Relaxed structures from a DFT study of the aqueous equilibrium [In(H2O)6]³⁺ + C2H4NO2⁻ ⇌ [In(C2H4NO2)(H2O)4]²⁺ + 2 H2O; ligand, in any protonation state: acetohydroxamate

They can include metastable forms and fragments. Learned potentials proposed many of the starting structures.

A dissolved species (2 C, 12 H, 1 In, 1 N and 6 O atoms, charge +2, singlet), relaxed in B3LYP-D4 in a continuum of water:
22
pbc="F F F"
In 0.497 -0.672 -0.164
C -1.814 2.93 0.673
C -1.211 1.574 0.525
O -0.125 1.406 -0.136
N -1.804 0.536 1.084
O -1.305 -0.726 0.985
H -1.086 3.592 1.165
H -2.742 2.9 1.26
H -2.023 3.339 -0.328
O 1.909 -0.588 1.566
O 2.306 -0.21 -1.334
O -0.461 -1.002 -2.16
O 0.795 -2.853 -0.016
H 1.708 -3.139 0.166
H 3.085 -0.761 -1.136
H 1.475 -0.741 2.424
H -0.17 -1.801 -2.633
H 0.498 -3.364 -0.789
H -2.669 0.624 1.617
H -1.433 -1.052 -2.124
H 2.185 -0.249 -2.3
H 2.386 0.256 1.656

A dissolved species (2 C, 14 H, 1 In, 1 N and 7 O atoms, charge +2, singlet), relaxed in B3LYP-D4 in a continuum of water:
25
pbc="F F F"
In 0.248 0.691 0.178
C -1.391 -3.275 -0.994
C -1.03 -1.845 -0.766
O -0.069 -1.514 0.006
N -1.716 -0.897 -1.376
O -1.414 0.412 -1.204
H -1.638 -3.743 -0.029
H -0.519 -3.802 -1.412
H -2.243 -3.375 -1.68
O -0.042 2.67 -0.984
O -1.232 1.128 1.794
O 1.383 2.374 1.257
O 1.48 -0.339 1.84
O 1.968 0.481 -1.225
H -2.496 -1.099 -2.001
H -0.168 3.455 -0.424
H -0.823 2.624 -1.561
H -2.117 0.773 1.6
H -0.991 0.783 2.672
H 1.586 2.207 2.193
H 2.231 2.608 0.843
H 2.416 -0.079 1.89
H 1.478 -1.303 1.708
H 2.596 -0.224 -0.987
H 2.501 1.288 -1.338

A dissolved species (2 C, 16 H, 1 In, 1 N and 8 O atoms, charge +2, singlet), relaxed in B3LYP-D4 in a continuum of water:
28
pbc="F F F"
In -0.221 -0.581 0.096
C 1.845 3.343 -0.372
C 1.075 2.122 0.012
O 1.117 1.058 -0.687
N 0.33 2.146 1.102
O -0.383 1.063 1.499
H 1.695 4.162 0.345
H 2.915 3.091 -0.423
H 1.526 3.669 -1.374
O -1.658 0.383 -1.411
O -0.955 -2.641 -0.428
O -2.515 -0.72 1.107
O 1.877 -1.443 0.485
O -0.225 -1.752 2.149
O 0.554 -1.167 -2.147
H -3.195 -1.189 0.598
H 1.239 -0.526 -2.397
H -1.514 -3.052 0.254
H 1.893 -2.404 0.633
H 0.377 -1.357 2.801
H -2.596 0.15 -1.301
H 0.258 2.97 1.699
H 0.979 -2.037 -2.211
H -1.43 0.133 -2.323
H -1.121 -1.62 2.506
H 2.492 -1.28 -0.249
H -1.469 -2.68 -1.253
H -2.886 0.158 1.29

A dissolved species (2 C, 12 H, 1 In, 1 N and 6 O atoms, charge +2, singlet), relaxed in B3LYP-D4 in a continuum of water:
22
pbc="F F F"
In 0.438 -0.663 -0.186
C -1.865 2.963 0.56
C -1.267 1.602 0.44
O -0.179 1.417 -0.211
N -1.867 0.577 1.016
O -1.371 -0.688 0.948
H -2.07 3.354 -0.448
H -1.134 3.631 1.041
H -2.794 2.949 1.146
O 1.76 -0.377 1.6
O 2.216 -0.224 -1.417
O -0.537 -1.111 -2.143
O 0.835 -2.824 -0.015
H 1.697 -3.064 0.37
H 2.615 0.648 -1.246
H 1.341 -0.623 2.444
H 0 -1.625 -2.771
H 0.757 -3.329 -0.844
H -2.733 0.68 1.546
H -1.39 -1.576 -2.075
H 2.939 -0.87 -1.329
H 2.61 -0.85 1.576

A dissolved species with 12 outer waters (2 C, 36 H, 1 In, 1 N and 18 O atoms, charge +2, singlet), relaxed in B3LYP-D4 in a continuum of water:
58
pbc="F F F"
In 0.432 0.886 -0.48
C -2.438 4.11 0.357
C -1.67 2.844 0.166
O -0.526 2.853 -0.405
N -2.194 1.715 0.6
O -1.53 0.532 0.432
H -2.617 4.571 -0.626
H -1.832 4.81 0.954
H -3.398 3.933 0.86
O 1.51 1.378 1.371
O 2.145 1.534 -1.641
O -0.452 0.473 -2.494
O 0.882 -1.218 -0.136
H 1.854 -1.44 -0.174
H 2.86 2.03 -1.166
H 1.065 1.1 2.226
H 0.079 -0.177 -3.026
H 0.393 -1.86 -0.731
H -3.127 1.641 1.06
H -1.323 0.024 -2.358
H 2.601 0.762 -2.114
H 2.447 1.05 1.406
O 3.529 -1.601 -0.232
H 3.942 -2.413 0.098
H 3.858 -0.862 0.339
O -0.529 -2.796 -1.731
H -1.389 -2.32 -1.698
H -0.697 -3.727 -1.446
O -4.215 -1.041 3.165
H -4.641 -1.81 2.756
H -3.251 -1.149 2.976
O 4.238 2.795 -0.438
H 4.963 2.974 -1.058
H 4.063 3.642 0.003
O -1.532 -1.057 2.575
H -1.544 -0.501 1.748
H -1.152 -1.908 2.307
O 0.871 -1.561 -3.69
H 0.395 -2.195 -3.098
H 0.671 -1.828 -4.6
O 0.298 0.69 3.626
H 0.897 0.282 4.27
H -0.339 -0.021 3.368
O 4.102 0.624 1.215
H 4.352 1.402 0.662
H 4.675 0.648 1.997
O 3.264 -0.541 -2.776
H 3.47 -1.041 -1.956
H 2.478 -0.994 -3.159
O -4.687 1.283 1.788
H -4.577 0.448 2.311
H -4.965 1.951 2.433
O -2.581 -0.958 -1.558
H -3.537 -0.901 -1.704
H -2.385 -0.459 -0.725
O -0.924 -5.4 -0.959
H -0.433 -5.617 -0.151
H -1.85 -5.588 -0.736

A dissolved species with 12 outer waters (2 C, 38 H, 1 In, 1 N and 19 O atoms, charge +2, singlet), relaxed in B3LYP-D4 in a continuum of water:
61
pbc="F F F"
In -0.336 0.082 0.772
C -1.96 -4.011 -0.156
C -1.581 -2.57 -0.07
O -0.755 -2.149 0.806
N -2.114 -1.714 -0.916
O -1.747 -0.404 -0.881
H -2.408 -4.322 0.8
H -1.049 -4.61 -0.313
H -2.669 -4.197 -0.973
O -0.616 2.009 -0.57
O -1.999 0.408 2.178
O 0.507 1.955 1.82
O 0.801 -0.717 2.591
O 1.429 -0.271 -0.469
H -2.73 -1.972 -1.704
H -0.472 2.746 0.047
H -1.53 2.121 -0.92
H -2.734 1.015 1.86
H -1.657 0.803 3.017
H 0.31 1.932 2.782
H 1.467 2.159 1.694
H 1.698 -0.309 2.686
H 0.985 -1.685 2.527
H 2.152 -0.825 -0.052
H 1.841 0.59 -0.772
O 3.393 0.159 2.621
H 3.95 0.238 3.41
H 3.432 1.03 2.157
O 3.054 0.992 -3.748
H 2.436 0.221 -3.671
H 2.793 1.45 -4.562
O -3.415 -1.85 -3.469
H -2.757 -1.159 -3.704
H -4.276 -1.41 -3.533
O -1.246 -0.059 -3.539
H -1.314 0.861 -3.837
H -1.357 -0.027 -2.555
O 1.324 -1.077 -3.228
H 1.348 -0.958 -2.257
H 0.434 -0.734 -3.472
O 3.307 -1.749 0.698
H 3.545 -1.123 1.426
H 4.123 -1.92 0.204
O 3.102 2.451 1.187
H 3.5 3.316 1.366
H 2.984 2.391 0.21
O -0.676 1.6 4.28
H -1.076 2.33 4.778
H -0.306 1.002 4.949
O 2.302 2.06 -1.392
H 1.408 2.425 -1.502
H 2.611 1.793 -2.299
O -3.269 1.743 -1.258
H -3.728 1.842 -2.105
H -2.944 0.809 -1.214
O -3.973 1.973 1.355
H -3.839 2.008 0.377
H -3.854 2.884 1.664
O 1.403 -3.37 1.986
H 0.608 -3.208 1.436
H 2.144 -3 1.46

A dissolved species with 12 outer waters (2 C, 40 H, 1 In, 1 N and 20 O atoms, charge +2, singlet), relaxed in B3LYP-D4 in a continuum of water:
64
pbc="F F F"
In 0.41 0.108 -0.897
C 3.428 3.436 -0.56
C 2.24 2.533 -0.561
O 2.273 1.388 -1.132
N 1.132 2.914 0.032
O 0.052 2.093 0.054
H 3.224 4.373 -0.026
H 4.275 2.917 -0.084
H 3.712 3.661 -1.6
O -0.975 0.966 -2.4
O -0.665 -1.863 -1.43
O -3.15 1.997 -1.27
O 1.671 -1.09 0.466
O -1.026 -0.292 0.814
O 1.443 -0.757 -2.741
H -3.955 1.808 -1.776
H 2.366 -0.444 -2.856
H -1.302 -2.226 -0.767
H 1.184 -1.847 0.891
H -0.682 0.042 1.682
H -1.797 1.349 -1.973
H 1.03 3.787 0.575
H 1.535 -1.745 -2.667
H -1.291 0.277 -3.033
H -1.895 0.125 0.697
H 2.492 -1.468 0.051
H -1.135 -1.807 -2.29
H -3.333 1.667 -0.359
O -1.758 -1.211 -3.886
H -1.263 -1.438 -4.689
H -2.694 -1.312 -4.121
O -1.171 -2.006 3.898
H -0.62 -2.477 3.236
H -2.025 -1.859 3.432
O -1.443 2.668 2.208
H -0.946 2.451 1.371
H -1.056 2.03 2.842
O 4.136 0.02 -2.436
H 4.837 0.449 -2.948
H 3.668 0.727 -1.93
O -0.161 0.429 3.299
H 0.802 0.431 3.404
H -0.476 -0.439 3.667
O 3.848 -2.104 -0.768
H 4.619 -2.39 -0.256
H 4.154 -1.372 -1.358
O -3.544 1.153 1.381
H -4.423 1.493 1.608
H -2.891 1.779 1.794
O 0.273 -3.07 1.682
H 0.697 -3.94 1.718
H -0.58 -3.205 1.204
O 0.305 4.897 1.965
H -0.401 4.256 2.199
H -0.166 5.691 1.668
O -2.203 -3.063 0.478
H -2.717 -3.858 0.27
H -2.746 -2.535 1.114
O -3.48 -1.498 2.36
H -3.549 -0.556 2.078
H -4.358 -1.74 2.691
O 2.019 -3.389 -2.399
H 1.326 -3.785 -1.847
H 2.727 -3.13 -1.767
